Relaxed structures from a DFT study of interstitial N at the metastable form of the coincidence interface of C54 TiSi2(001) with N-terminated TiN(111)

They can include metastable forms and reference structures, such as a clean host or a free molecule. Learned potentials proposed many of the starting structures, and made any amorphous part.

A slab (N77Si80Ti97, net moment 0.9 μB), relaxed in r2SCAN with the first 59 atoms held:
254
Lattice="11.873 4.1324 0 2.3153 12.3972 0 0 0 33.23" pbc="T T F"
Ti 6.681 12.847 12.448
Ti 1.513 0.639 12.522
Ti 5.979 2.877 12.541
Ti 7.616 5.262 12.514
Ti 4.733 5.464 12.549
Ti 12.098 7.407 12.549
Ti 9.21 7.651 12.517
Ti 6.356 7.856 12.505
Ti 3.435 8.077 12.505
Ti 7.928 10.238 12.548
Ti 5.11 10.427 12.481
Ti 3.102 3.053 12.57
Ti 10.534 5.026 12.566
Ti 1.791 5.681 12.616
Ti 10.799 10.035 12.579
Ti 2.23 10.663 12.608
Ti 12.423 12.433 12.615
Ti 9.538 12.677 12.582
Ti 11.206 15.053 12.567
N 4.486 2.087 13.59
N 1.609 2.26 13.645
N 10.602 6.675 13.614
N 7.726 6.929 13.596
N 1.984 7.333 13.628
N 6.113 4.529 13.705
N 6.452 9.472 13.668
N 5.291 12.108 13.702
N 9.004 4.4 13.827
N 9.258 9.31 13.815
N 3.703 9.65 13.781
N 10.833 11.763 13.75
N 7.948 11.984 13.769
N 2.391 12.278 13.806
N 9.711 14.342 13.759
N 12.093 9.033 13.856
N 12.606 14.183 13.867
N 3.217 4.712 14.22
N 4.814 7.095 14.188
Si 4.128 8.533 15.147
Ti 4.155 11.219 15.131
Si 6.618 12.36 15.052
Ti 9.077 11.016 15.167
Si 8.97 5.514 15.3
Ti 6.744 7.011 15.324
Ti 11.276 15.274 15.314
Si 1.839 1.852 15.378
Ti 4.311 2.91 15.352
Si 6.627 4.293 15.409
Si 4.253 5.746 15.351
Ti 11.431 7.12 15.373
Si 9.136 8.355 15.383
Si 6.536 9.832 15.397
Si 11.361 12.067 15.446
Si 13.204 13.62 15.448
Si 9.004 14.188 15.393
Si 11.645 4.557 15.455
Ti 1.834 7.019 15.526
Si 11.561 9.672 15.485
Si 1.997 4.238 15.583
N 4.492 2.131 6.512
N 1.606 2.35 6.52
N 8.991 4.295 6.523
N 6.107 4.516 6.523
N 3.222 4.738 6.53
N 10.604 6.695 6.522
N 7.722 6.906 6.512
N 4.834 7.121 6.518
N 1.954 7.342 6.543
N 12.217 9.093 6.538
N 9.342 9.304 6.518
N 6.456 9.517 6.503
N 3.566 9.732 6.517
N 10.96 11.694 6.539
N 8.079 11.915 6.509
N 5.188 12.133 6.5
N 2.306 12.348 6.519
N 12.568 14.083 6.536
N 9.697 14.304 6.526
Ti 2.987 1.401 7.331
Ti 11.981 5.747 7.349
Ti 9.1 5.964 7.343
Ti 6.218 6.186 7.342
Ti 7.836 8.576 7.332
Ti 4.951 8.792 7.333
Ti 9.45 10.969 7.347
Ti 6.569 11.188 7.318
Ti 3.688 11.401 7.332
Ti 8.185 13.583 7.337
Ti 7.484 3.575 7.351
Ti 4.6 3.794 7.351
Ti 1.721 4.011 7.361
Ti 3.334 6.402 7.363
Ti 10.717 8.356 7.354
Ti 2.071 9.008 7.37
Ti 12.329 10.752 7.383
Ti 11.067 13.358 7.368
Ti 12.682 15.75 7.356
N 1.493 0.676 8.874
N 5.998 2.849 8.876
N 3.106 3.077 8.881
N 10.495 5.024 8.887
N 7.621 5.236 8.879
N 4.721 5.457 8.894
N 1.838 5.677 8.906
N 12.101 7.426 8.886
N 9.222 7.636 8.881
N 6.335 7.842 8.867
N 3.453 8.063 8.886
N 10.834 10.031 8.911
N 7.962 10.245 8.868
N 5.069 10.464 8.858
N 2.19 10.673 8.89
N 12.447 12.419 8.912
N 9.58 12.639 8.892
N 6.693 12.862 8.865
N 11.199 15.027 8.9
Ti 4.495 2.157 10.02
Ti 1.605 2.348 10.043
Ti 9 4.295 10.035
Ti 10.609 6.687 10.038
Ti 7.711 6.892 10.024
Ti 4.83 7.116 10.023
Ti 9.339 9.3 10.031
Ti 6.451 9.513 10.017
Ti 3.571 9.724 10.036
Ti 8.079 11.912 10.008
Ti 5.183 12.124 9.986
Ti 9.697 14.315 10.037
Ti 6.108 4.52 10.07
Ti 3.227 4.74 10.069
Ti 1.955 7.326 10.096
Ti 12.222 9.088 10.064
Ti 10.96 11.697 10.091
Ti 2.311 12.333 10.059
Ti 12.584 14.076 10.069
N 6.578 11.177 11.229
N 2.993 1.411 11.26
N 7.504 3.576 11.299
N 4.599 3.806 11.309
N 1.727 4.014 11.32
N 12.001 5.738 11.29
N 9.12 5.966 11.294
N 6.206 6.178 11.291
N 3.331 6.391 11.327
N 10.719 8.375 11.299
N 7.827 8.576 11.268
N 4.96 8.772 11.256
N 2.068 9.005 11.328
N 9.433 10.984 11.322
N 3.706 11.385 11.295
N 11.064 13.374 11.332
N 8.193 13.594 11.264
N 12.706 15.745 11.328
N 12.322 10.753 11.353
Ti 3.022 9.064 17.384
Ti 7.818 9.081 17.433
Si 7.788 11.81 17.42
Ti 5.476 13.249 17.372
Ti 10.166 13.195 17.444
Si 7.793 3.54 17.537
Ti 5.463 4.99 17.483
Ti 10.215 4.961 17.456
Si 7.914 6.387 17.538
Si 5.429 7.716 17.492
Si 10.209 10.429 17.539
Si 5.453 10.575 17.473
Si 3.008 11.791 17.466
Si 12.567 14.678 17.519
Si 5.498 2.236 17.578
Si 0.784 2.272 17.619
Si 3.119 3.587 17.597
Si 3.149 6.332 17.56
Si 10.187 7.668 17.578
Ti 12.63 9.089 17.654
Si 12.511 11.749 17.704
Si 3.125 2.179 19.642
Si 10.166 3.597 19.625
Ti 7.832 4.965 19.643
Si 10.254 6.332 19.646
Si 5.509 6.377 19.638
Si 3.041 7.723 19.626
Si 7.805 7.712 19.623
Ti 5.441 9.116 19.598
Si 3.107 10.475 19.587
Si 7.861 10.497 19.594
Si 5.39 11.851 19.59
Ti 7.817 13.195 19.644
Ti 0.723 0.795 19.654
Si 0.702 3.544 19.739
Si 5.457 3.566 19.661
Ti 3.097 4.971 19.698
Ti 10.22 9.08 19.694
Si 10.176 11.807 19.671
Ti 12.567 13.249 19.668
Si 10.213 14.594 19.656
Si 12.619 10.481 19.791
Si 9.054 4.303 21.723
Ti 4.263 7.027 21.748
Ti 9.029 7.044 21.748
Si 6.674 8.42 21.75
Si 4.197 9.779 21.73
Ti 6.607 11.152 21.74
Ti 13.74 15.282 21.708
Si 4.272 1.494 21.773
Ti 1.943 2.881 21.824
Ti 6.667 2.91 21.804
Si 4.339 4.253 21.781
Si 6.61 5.615 21.818
Si 11.392 5.626 21.816
Si 1.925 8.409 21.829
Si 8.956 9.787 21.778
Si 4.278 12.528 21.779
Si 9.064 12.533 21.827
Si 11.341 13.883 21.78
Si 1.895 5.602 21.878
Si 11.395 8.412 21.858
Ti 11.37 11.14 21.909
Si 4.209 5.605 23.828
Si 8.761 8.447 23.839
Si 4.473 8.481 23.843
Si 13.484 13.943 23.834
Si 1.907 1.441 23.902
Si 11.448 4.216 23.861
Si 8.941 5.616 23.864
Si 6.585 9.721 23.913
Si 6.631 12.575 23.936
Si 8.879 13.809 23.936
Ti 11.353 15.378 23.87
Ti 4.345 2.853 23.96
Ti 1.988 7.041 24.026
Ti 6.574 7.012 23.989
Ti 11.251 7.01 23.996
Ti 4.27 11.092 23.953
Ti 8.888 11.092 24.01
Si 1.996 4.204 24.079
Si 6.691 4.361 24.085
Si 11.765 9.498 24.057
Si 11.413 11.758 24.409
N 10.37 14.09 25.003
Si 10.055 9.114 25.679
Si 3.029 9.203 25.652
Si 4.324 7.147 25.817
Si 6.863 11.171 25.816
Si 0.803 1.963 25.949
Si 8.888 7.015 25.858
Ti 5.005 4.744 26.049
Ti 10.325 4.894 25.966
Si 9.756 12.549 26.005
Ti 12.15 13.626 26.022
Ti 5.24 13.04 26.05
Si 2.864 3.314 26.218
Ti 7.282 2.974 26.269
Si 4.918 2.089 26.49
Si 11.756 15.575 27.481

A slab (N77Si80Ti97, net moment 1.4 μB), relaxed in r2SCAN with the first 59 atoms held:
254
Lattice="11.873 4.1324 0 2.3153 12.3972 0 0 0 33.23" pbc="T T F"
Ti 6.681 12.847 12.448
Ti 1.513 0.639 12.522
Ti 5.979 2.877 12.541
Ti 7.616 5.262 12.514
Ti 4.733 5.464 12.549
Ti 12.098 7.407 12.549
Ti 9.21 7.651 12.517
Ti 6.356 7.856 12.505
Ti 3.435 8.077 12.505
Ti 7.928 10.238 12.548
Ti 5.11 10.427 12.481
Ti 3.102 3.053 12.57
Ti 10.534 5.026 12.566
Ti 1.791 5.681 12.616
Ti 10.799 10.035 12.579
Ti 2.23 10.663 12.608
Ti 12.423 12.433 12.615
Ti 9.538 12.677 12.582
Ti 11.206 15.053 12.567
N 4.486 2.087 13.59
N 1.609 2.26 13.645
N 10.602 6.675 13.614
N 7.726 6.929 13.596
N 1.984 7.333 13.628
N 6.113 4.529 13.705
N 6.452 9.472 13.668
N 5.291 12.108 13.702
N 9.004 4.4 13.827
N 9.258 9.31 13.815
N 3.703 9.65 13.781
N 10.833 11.763 13.75
N 7.948 11.984 13.769
N 2.391 12.278 13.806
N 9.711 14.342 13.759
N 12.093 9.033 13.856
N 12.606 14.183 13.867
N 3.217 4.712 14.22
N 4.814 7.095 14.188
Si 4.128 8.533 15.147
Ti 4.155 11.219 15.131
Si 6.618 12.36 15.052
Ti 9.077 11.016 15.167
Si 8.97 5.514 15.3
Ti 6.744 7.011 15.324
Ti 11.276 15.274 15.314
Si 1.839 1.852 15.378
Ti 4.311 2.91 15.352
Si 6.627 4.293 15.409
Si 4.253 5.746 15.351
Ti 11.431 7.12 15.373
Si 9.136 8.355 15.383
Si 6.536 9.832 15.397
Si 11.361 12.067 15.446
Si 13.204 13.62 15.448
Si 9.004 14.188 15.393
Si 11.645 4.557 15.455
Ti 1.834 7.019 15.526
Si 11.561 9.672 15.485
Si 1.997 4.238 15.583
N 10.608 6.697 4.347
N 10.586 6.677 5.439
N 4.49 2.134 6.496
N 6.109 4.518 6.511
N 3.205 4.731 6.529
N 4.839 7.119 6.505
N 1.955 7.343 6.526
N 6.475 9.504 6.506
N 3.57 9.733 6.502
N 10.962 11.695 6.526
N 8.08 11.912 6.494
N 5.189 12.133 6.488
N 12.573 14.103 6.536
N 9.701 14.308 6.511
N 1.539 2.331 6.559
N 11.859 4.151 6.562
N 9.01 4.364 6.564
N 7.79 6.878 6.557
N 12.162 9.054 6.577
N 9.393 9.258 6.564
Ti 3.003 1.398 7.323
Ti 7.475 3.567 7.345
Ti 4.595 3.798 7.347
Ti 6.207 6.186 7.338
Ti 4.957 8.789 7.331
Ti 9.448 10.985 7.342
Ti 6.573 11.181 7.317
Ti 3.698 11.388 7.325
Ti 8.186 13.584 7.329
Ti 1.71 4.006 7.381
Ti 3.332 6.401 7.359
Ti 7.851 8.568 7.358
Ti 2.074 9.013 7.365
Ti 12.34 10.769 7.375
Ti 11.073 13.364 7.365
Ti 12.685 15.762 7.378
Ti 12.086 5.677 7.581
Ti 9 5.912 7.57
Ti 10.73 8.491 7.593
N 1.486 0.682 8.84
N 7.628 5.241 8.849
N 5.062 10.472 8.836
N 6.685 12.869 8.842
N 6.005 2.853 8.852
N 3.107 3.082 8.873
N 10.494 5.041 8.88
N 4.732 5.461 8.87
N 1.842 5.673 8.898
N 12.086 7.417 8.876
N 9.236 7.623 8.877
N 6.338 7.845 8.861
N 3.454 8.062 8.869
N 10.834 10.02 8.874
N 7.959 10.245 8.861
N 2.187 10.674 8.882
N 12.447 12.409 8.887
N 9.579 12.63 8.867
N 11.203 15.024 8.892
Ti 4.5 2.16 10.017
Ti 4.831 7.121 10.025
Ti 6.441 9.521 10.012
Ti 3.567 9.725 10.036
Ti 8.074 11.915 10.006
Ti 5.167 12.138 9.985
Ti 9.702 14.311 10.038
Ti 1.613 2.378 10.081
Ti 9.023 4.276 10.078
Ti 6.128 4.524 10.057
Ti 3.239 4.747 10.064
Ti 10.609 6.689 10.088
Ti 7.713 6.916 10.062
Ti 1.96 7.325 10.093
Ti 12.244 9.075 10.1
Ti 9.311 9.299 10.078
Ti 10.954 11.675 10.08
Ti 12.58 14.064 10.065
Ti 14.166 16.452 10.09
N 6.569 11.182 11.222
N 2.998 1.413 11.261
N 7.503 3.569 11.3
N 4.61 3.812 11.302
N 1.741 4.022 11.338
N 12.005 5.737 11.3
N 9.118 5.966 11.307
N 6.202 6.176 11.295
N 3.334 6.392 11.323
N 10.72 8.379 11.31
N 7.813 8.586 11.281
N 4.957 8.775 11.252
N 2.068 9.001 11.324
N 9.431 10.989 11.323
N 3.707 11.384 11.297
N 11.063 13.364 11.324
N 8.192 13.595 11.255
N 12.707 15.729 11.342
N 12.325 10.756 11.354
Ti 3.024 9.06 17.381
Ti 7.815 9.076 17.434
Si 7.787 11.818 17.414
Ti 10.167 13.203 17.436
Ti 5.475 13.252 17.371
Si 7.787 3.541 17.549
Ti 5.463 4.987 17.495
Ti 10.213 4.958 17.458
Si 5.426 7.711 17.492
Si 10.204 10.435 17.531
Si 5.449 10.574 17.468
Si 3.003 11.779 17.456
Si 12.568 14.673 17.521
Si 5.505 2.247 17.585
Si 0.789 2.279 17.61
Si 3.119 3.59 17.601
Si 3.148 6.327 17.568
Si 7.91 6.379 17.554
Si 10.186 7.669 17.575
Ti 12.629 9.092 17.647
Si 12.511 11.764 17.693
Ti 0.722 0.796 19.624
Si 3.135 2.185 19.648
Si 10.154 3.593 19.63
Si 10.237 6.338 19.646
Si 3.043 7.727 19.627
Si 7.807 7.708 19.637
Ti 5.45 9.113 19.598
Si 3.116 10.463 19.577
Si 7.848 10.497 19.578
Si 10.154 11.82 19.626
Si 5.391 11.856 19.575
Ti 7.794 13.206 19.65
Si 0.699 3.548 19.732
Si 5.447 3.556 19.692
Ti 3.11 4.966 19.718
Ti 7.832 4.955 19.676
Si 5.513 6.379 19.652
Ti 10.211 9.085 19.689
Ti 12.555 13.247 19.68
Si 10.201 14.598 19.662
Si 12.611 10.482 19.754
Si 4.218 9.767 21.722
Ti 6.602 11.154 21.716
Si 4.273 12.545 21.738
Ti 13.749 15.284 21.678
Si 4.263 1.499 21.83
Ti 1.926 2.879 21.819
Ti 6.695 2.91 21.844
Si 9.089 4.287 21.777
Si 6.59 5.611 21.831
Si 1.876 5.651 21.838
Si 11.399 5.68 21.752
Ti 4.242 7.008 21.768
Ti 9.036 7.046 21.773
Si 1.908 8.397 21.82
Si 6.665 8.432 21.764
Si 8.955 9.794 21.772
Ti 11.355 11.164 21.827
Si 9.036 12.545 21.78
Si 11.329 13.863 21.836
Si 4.321 4.249 21.877
Si 11.398 8.455 21.859
Si 11.437 4.247 23.729
Si 4.412 8.396 23.821
Si 13.657 14.012 23.819
Si 1.74 4.317 23.897
Si 9.092 5.606 23.932
Si 4.371 5.665 23.899
Ti 6.69 7.038 23.939
Si 8.813 8.511 23.879
Si 6.625 9.782 23.949
Ti 4.225 11.157 23.889
Si 6.592 12.443 23.889
Si 8.698 13.77 23.891
Ti 11.378 15.29 23.936
Si 1.788 1.367 23.98
Ti 1.978 7.039 24.025
Ti 11.332 7.091 23.977
Si 11.572 9.79 23.994
Ti 8.997 11.137 23.952
Si 11.598 12.453 24.012
Ti 4.139 2.897 24.096
Si 6.884 4.475 24.113
Si 3.224 9.298 25.689
Si 10.063 9.311 25.714
Si 10.033 12.883 25.669
Si 2.909 5.069 25.824
Si 1.56 2.774 25.946
Ti 10.935 5.19 25.886
Si 9.176 7.06 25.894
Ti 6.612 2.774 25.973
Si 5.595 10.526 26.015
Ti 5.576 13.203 25.998
Ti 12.409 13.954 25.998
Ti 5.498 5.234 26.093
Si 5.386 7.974 26.055
Si 8.775 3.967 26.359
Si 4.177 3.119 26.733

A slab (N77Si80Ti97, net moment 1.4 μB), relaxed in r2SCAN with the first 59 atoms held:
254
Lattice="11.873 4.1324 0 2.3153 12.3972 0 0 0 33.23" pbc="T T F"
Ti 6.681 12.847 12.448
Ti 1.513 0.639 12.522
Ti 5.979 2.877 12.541
Ti 7.616 5.262 12.514
Ti 4.733 5.464 12.549
Ti 12.098 7.407 12.549
Ti 9.21 7.651 12.517
Ti 6.356 7.856 12.505
Ti 3.435 8.077 12.505
Ti 7.928 10.238 12.548
Ti 5.11 10.427 12.481
Ti 3.102 3.053 12.57
Ti 10.534 5.026 12.566
Ti 1.791 5.681 12.616
Ti 10.799 10.035 12.579
Ti 2.23 10.663 12.608
Ti 12.423 12.433 12.615
Ti 9.538 12.677 12.582
Ti 11.206 15.053 12.567
N 4.486 2.087 13.59
N 1.609 2.26 13.645
N 10.602 6.675 13.614
N 7.726 6.929 13.596
N 1.984 7.333 13.628
N 6.113 4.529 13.705
N 6.452 9.472 13.668
N 5.291 12.108 13.702
N 9.004 4.4 13.827
N 9.258 9.31 13.815
N 3.703 9.65 13.781
N 10.833 11.763 13.75
N 7.948 11.984 13.769
N 2.391 12.278 13.806
N 9.711 14.342 13.759
N 12.093 9.033 13.856
N 12.606 14.183 13.867
N 3.217 4.712 14.22
N 4.814 7.095 14.188
Si 4.128 8.533 15.147
Ti 4.155 11.219 15.131
Si 6.618 12.36 15.052
Ti 9.077 11.016 15.167
Si 8.97 5.514 15.3
Ti 6.744 7.011 15.324
Ti 11.276 15.274 15.314
Si 1.839 1.852 15.378
Ti 4.311 2.91 15.352
Si 6.627 4.293 15.409
Si 4.253 5.746 15.351
Ti 11.431 7.12 15.373
Si 9.136 8.355 15.383
Si 6.536 9.832 15.397
Si 11.361 12.067 15.446
Si 13.204 13.62 15.448
Si 9.004 14.188 15.393
Si 11.645 4.557 15.455
Ti 1.834 7.019 15.526
Si 11.561 9.672 15.485
Si 1.997 4.238 15.583
N 5.187 12.137 4.325
N 5.182 12.122 5.418
N 8.991 4.294 6.506
N 6.104 4.515 6.506
N 3.222 4.738 6.517
N 10.619 6.682 6.521
N 7.722 6.908 6.498
N 4.837 7.141 6.517
N 1.956 7.344 6.525
N 12.215 9.09 6.521
N 9.34 9.303 6.507
N 6.447 9.583 6.546
N 10.955 11.696 6.522
N 12.567 14.084 6.522
N 9.676 14.296 6.526
N 4.433 2.088 6.554
N 1.653 2.303 6.56
N 3.582 9.799 6.559
N 8.012 11.895 6.551
N 2.37 12.32 6.558
Ti 7.478 3.573 7.346
Ti 4.607 3.809 7.343
Ti 9.102 5.961 7.339
Ti 6.217 6.19 7.338
Ti 7.845 8.563 7.328
Ti 9.465 10.964 7.343
Ti 12.665 15.749 7.345
Ti 1.715 4.027 7.353
Ti 11.99 5.74 7.37
Ti 3.338 6.408 7.36
Ti 10.718 8.349 7.352
Ti 4.95 8.803 7.357
Ti 2.058 8.996 7.363
Ti 12.328 10.752 7.374
Ti 11.058 13.36 7.365
Ti 8.171 13.578 7.36
Ti 2.994 1.533 7.57
Ti 6.675 11.114 7.553
Ti 3.574 11.346 7.566
N 3.105 3.065 8.844
N 7.95 10.251 8.831
N 1.504 0.666 8.87
N 6 2.846 8.868
N 10.495 5.027 8.878
N 7.619 5.236 8.862
N 4.72 5.446 8.869
N 1.836 5.668 8.881
N 12.096 7.426 8.877
N 9.212 7.642 8.858
N 6.329 7.841 8.861
N 3.455 8.058 8.877
N 10.826 10.038 8.886
N 5.07 10.48 8.855
N 2.201 10.679 8.853
N 12.456 12.423 8.886
N 9.581 12.643 8.884
N 6.674 12.854 8.859
N 11.209 15.031 8.875
Ti 9.002 4.298 10.034
Ti 10.599 6.694 10.031
Ti 7.708 6.889 10.023
Ti 4.827 7.102 10.021
Ti 9.324 9.317 10.025
Ti 5.182 12.127 10.042
Ti 9.71 14.32 10.035
Ti 4.52 2.144 10.057
Ti 1.582 2.346 10.081
Ti 6.112 4.516 10.068
Ti 3.221 4.72 10.059
Ti 1.956 7.322 10.091
Ti 12.216 9.09 10.063
Ti 6.429 9.501 10.05
Ti 3.586 9.71 10.071
Ti 10.963 11.701 10.088
Ti 8.089 11.938 10.05
Ti 2.312 12.356 10.094
Ti 12.599 14.083 10.061
N 6.581 11.173 11.24
N 2.992 1.417 11.27
N 7.509 3.577 11.295
N 4.599 3.811 11.313
N 1.724 4.02 11.321
N 11.988 5.748 11.304
N 9.117 5.969 11.29
N 6.206 6.174 11.286
N 3.33 6.38 11.321
N 10.71 8.38 11.29
N 7.826 8.574 11.268
N 4.958 8.756 11.273
N 2.066 9 11.329
N 12.323 10.753 11.345
N 9.438 10.982 11.323
N 3.701 11.383 11.307
N 11.074 13.38 11.325
N 8.207 13.602 11.279
N 12.704 15.744 11.329
Ti 3.023 9.06 17.382
Ti 7.815 9.076 17.433
Si 7.787 11.818 17.415
Ti 10.167 13.203 17.437
Ti 5.475 13.253 17.372
Ti 5.463 4.987 17.495
Ti 10.212 4.958 17.458
Si 5.425 7.712 17.492
Si 10.204 10.436 17.532
Si 5.449 10.573 17.468
Si 3.003 11.779 17.457
Si 12.567 14.672 17.521
Si 5.505 2.248 17.585
Si 0.789 2.28 17.61
Si 7.786 3.54 17.551
Si 3.118 3.591 17.601
Si 3.147 6.327 17.568
Si 7.91 6.379 17.555
Si 10.185 7.67 17.575
Ti 12.629 9.091 17.646
Si 12.51 11.764 17.692
Ti 0.722 0.796 19.624
Si 3.136 2.186 19.648
Si 10.154 3.593 19.63
Si 10.238 6.338 19.646
Si 3.043 7.727 19.627
Si 7.808 7.709 19.638
Ti 5.451 9.112 19.599
Si 3.117 10.463 19.577
Si 7.849 10.497 19.578
Si 10.155 11.819 19.627
Si 5.391 11.856 19.575
Ti 7.795 13.206 19.65
Si 0.7 3.548 19.732
Si 5.447 3.556 19.692
Ti 3.111 4.966 19.719
Ti 7.833 4.955 19.677
Si 5.514 6.379 19.651
Ti 10.212 9.085 19.69
Ti 12.556 13.247 19.681
Si 10.201 14.598 19.663
Si 12.612 10.482 19.754
Si 4.218 9.767 21.722
Ti 6.602 11.153 21.716
Si 4.273 12.544 21.738
Ti 13.749 15.284 21.678
Si 4.264 1.498 21.83
Ti 1.927 2.879 21.82
Ti 6.695 2.91 21.845
Si 9.09 4.287 21.778
Si 6.59 5.611 21.831
Si 1.876 5.651 21.838
Si 11.399 5.679 21.752
Ti 4.242 7.008 21.767
Ti 9.037 7.046 21.773
Si 1.908 8.396 21.82
Si 6.666 8.431 21.764
Si 8.956 9.794 21.772
Ti 11.355 11.164 21.827
Si 9.036 12.545 21.78
Si 11.329 13.863 21.836
Si 4.322 4.249 21.877
Si 11.399 8.455 21.86
Si 11.438 4.246 23.728
Si 4.412 8.395 23.821
Si 13.658 14.011 23.819
Si 1.74 4.317 23.898
Si 9.094 5.606 23.933
Si 4.371 5.665 23.899
Ti 6.691 7.037 23.94
Si 8.814 8.51 23.879
Si 6.626 9.781 23.95
Ti 4.226 11.156 23.889
Si 6.592 12.442 23.889
Si 8.697 13.768 23.892
Ti 11.379 15.289 23.937
Si 1.788 1.366 23.979
Ti 1.978 7.039 24.026
Ti 11.333 7.09 23.978
Si 11.573 9.79 23.994
Ti 8.997 11.136 23.953
Si 11.598 12.452 24.013
Ti 4.139 2.896 24.096
Si 6.885 4.476 24.113
Si 3.225 9.297 25.689
Si 10.063 9.31 25.715
Si 10.034 12.884 25.669
Si 2.909 5.069 25.824
Si 1.56 2.772 25.945
Ti 10.938 5.188 25.885
Si 9.178 7.059 25.895
Ti 6.612 2.775 25.971
Si 5.595 10.527 26.015
Ti 5.576 13.203 25.998
Ti 12.411 13.951 25.998
Ti 5.498 5.234 26.092
Si 5.389 7.975 26.054
Si 8.779 3.961 26.36
Si 4.176 3.119 26.733
